Relaxed surfaces of Th3SAs5 (C2/m)

Miller indices refer to the conventional cell with roughly a = 17.2 Å, b = 5.7 Å, c = 8.6 Å, beta = 90.1°. A slab's termination, or an adsorbate's site, needn't be the most stable one. Unless it was free, the lattice is the bulk crystal's, which may come from another functional.

A (001) slab with H added as an adsorbate (10 As, 1 H, 2 S and 6 Th atoms), relaxed in RPBE with the first 12 atoms held:
19
Lattice="5.7828 0 0 2.8914 8.6935 0 0 0 22.0006" pbc="T T F"
As 2.891 1.439 6.454
As 5.783 4.391 6.456
S 2.891 7.262 6.603
Th 5.783 1.469 7.328
Th 2.891 4.365 7.325
Th 5.783 7.26 7.343
As 1.483 0.02 9.749
As 1.463 2.924 9.74
As 4.319 2.924 9.738
As 4.3 0.018 9.751
As 4.356 5.807 9.762
As 7.211 5.806 9.761
Th 2.891 1.56 12.089
Th 5.783 4.287 12.103
Th 2.892 7.261 12.067
S 5.782 1.457 12.897
As 2.892 4.375 13.044
As 5.783 7.289 13.046
H 5.786 7.262 14.581

A (001) slab with OH added as an adsorbate (10 As, 1 H, 1 O, 2 S and 6 Th atoms), relaxed in RPBE with the first 12 atoms held:
20
Lattice="5.7828 0 0 2.8914 8.6935 0 0 0 22.0006" pbc="T T F"
As 2.891 1.439 6.454
As 5.783 4.391 6.456
S 2.891 7.262 6.603
Th 5.783 1.469 7.328
Th 2.891 4.365 7.325
Th 5.783 7.26 7.343
As 1.483 0.02 9.749
As 1.463 2.924 9.74
As 4.319 2.924 9.738
As 4.3 0.018 9.751
As 4.356 5.807 9.762
As 7.211 5.806 9.761
Th 5.784 4.33 12.128
Th 2.892 7.286 12.132
Th 2.89 1.464 12.58
S 5.781 1.463 12.907
As 2.893 4.46 12.986
As 5.784 7.16 12.983
O 2.888 1.458 14.67
H 2.892 1.477 15.635

A (001) slab (10 As, 2 S and 6 Th atoms), relaxed in RPBE with the first 12 atoms held:
18
Lattice="5.7828 0 0 2.8914 8.6935 0 0 0 22.0006" pbc="T T F"
As 2.891 1.439 6.454
As 5.783 4.391 6.456
S 2.891 7.262 6.603
Th 5.783 1.469 7.328
Th 2.891 4.365 7.325
Th 5.783 7.26 7.343
As 1.483 0.02 9.749
As 1.463 2.924 9.74
As 4.319 2.924 9.738
As 4.3 0.018 9.751
As 4.356 5.807 9.762
As 7.211 5.806 9.761
Th 2.893 1.473 12.149
Th 5.784 4.366 12.166
Th 2.893 7.265 12.167
S 5.784 1.47 12.888
As 2.894 4.342 13.04
As 5.783 7.294 13.042
